Relaxed point defects in HgBaSe (P4/nmm)

Each is one defect in a periodic cell, named by the atoms that it adds and removes. Nearby atoms may have rearranged, and its site needn't be the most stable one. Unless it was free, the lattice is the bulk crystal's, which may come from another functional.

One Se vacancy (Ba20Hg20Se19), relaxed in r2SCAN+rVV10:
59
Lattice="4.6117 9.2234 -9.1132 4.6117 9.2234 9.1132 9.2234 -4.6117 9.1132" pbc="T T T"
Ba 5.77 10.382 -6.445
Se 5.762 5.794 -2.978
Ba 8.188 7.961 -2.832
Ba 8.188 12.776 -2.789
Hg 5.751 10.332 -1.689
Hg 12.679 5.798 -0.057
Hg 5.717 7.765 -0.057
Hg 10.412 3.505 -0.007
Hg 5.691 3.564 0.003
Hg 8.331 10.356 -0.025
Hg 8.18 15.098 0.029
Hg 3.367 5.736 0.098
Hg 8.106 5.74 0.104
Hg 10.446 8.048 0.077
Hg 10.487 12.688 0.1
Ba 10.385 1.144 2.812
Ba 5.757 10.367 2.767
Ba 5.744 1.171 2.934
Ba 10.405 5.748 2.942
Se 8.069 8.061 2.934
Se 8.085 12.666 2.902
Ba 10.4 15.002 2.925
Se 8.079 3.458 3.017
Ba 5.759 5.733 2.954
Ba 10.406 10.364 2.953
Se 3.431 -1.111 3.115
Se 3.415 3.43 3.148
Se 12.729 3.481 3.075
Se 12.716 8.026 3.15
Se 12.692 12.673 3.056
Se 10.358 1.123 6.046
Se 5.769 10.374 6.025
Ba 8.087 -1.158 6.134
Se 5.748 1.143 6.145
Se 10.404 5.771 6.143
Ba 8.051 12.686 6.128
Se 15.02 14.961 6.15
Ba 12.557 3.339 6.24
Ba 8.086 3.444 6.232
Se 5.796 5.781 6.156
Ba 8.071 8.084 6.159
Se 10.355 10.405 6.159
Ba 12.575 8.178 6.33
Se 15.001 10.329 6.257
Ba 12.682 12.691 6.268
Hg 8.115 10.442 9.045
Hg 10.367 -1.083 9.069
Hg 8.122 5.735 9.134
Hg 12.375 5.73 9.05
Hg 5.858 8.071 9.053
Hg 8.08 1.129 9.159
Hg 10.323 3.397 9.234
Hg 10.251 8.087 9.2
Hg 12.587 10.489 9.174
Se 12.676 8.073 12.022
Ba 10.362 1.123 12.136
Se 12.671 3.446 12.068
Ba 10.358 5.768 12.058
Ba 12.71 3.468 15.289
